Relaxed surfaces of YPd3 (Pm-3m)

Miller indices refer to the conventional cell with roughly a = 4.1 Å. A slab's termination, or an adsorbate's site, needn't be the most stable one. Unless it was free, the lattice is the bulk crystal's, which may come from another functional.

A (111) slab with S added as an adsorbate (Pd12SY4), relaxed in RPBE with the first 8 atoms held:
17
Lattice="5.8968 0 0 2.9484 5.1068 0 0 0 22.5221" pbc="T T F"
Y 0 0 6.438
Pd 2.948 0.016 6.455
Pd 1.488 2.545 6.455
Pd 4.409 2.545 6.455
Pd 1.463 0.844 8.807
Pd 4.434 0.844 8.807
Pd 2.948 3.418 8.807
Y 5.897 3.405 8.786
Y 2.948 1.702 11.21
Pd 5.896 1.686 11.221
Pd 4.408 4.263 11.221
Pd 7.385 4.263 11.221
Y -0.001 0 13.619
Pd 4.497 2.597 13.575
Pd 7.293 2.597 13.573
Pd 5.896 5.018 13.573
S 2.946 1.701 15.082

A (111) slab with S added as an adsorbate (Pd12SY4), relaxed in RPBE with the first 8 atoms held:
17
Lattice="5.8968 0 0 2.9484 5.1068 0 0 0 22.5221" pbc="T T F"
Y 0 0 6.438
Pd 2.948 0.016 6.455
Pd 1.488 2.545 6.455
Pd 4.409 2.545 6.455
Pd 1.463 0.844 8.807
Pd 4.434 0.844 8.807
Pd 2.948 3.418 8.807
Y 5.897 3.405 8.786
Y 2.945 1.7 11.195
Pd 5.892 1.688 11.224
Pd 4.408 4.258 11.224
Pd 7.388 4.266 11.222
Pd 4.357 2.516 13.571
Pd 7.278 2.612 13.552
Pd 5.901 4.997 13.552
Y 8.84 5.104 13.699
S 2.025 1.169 15.261
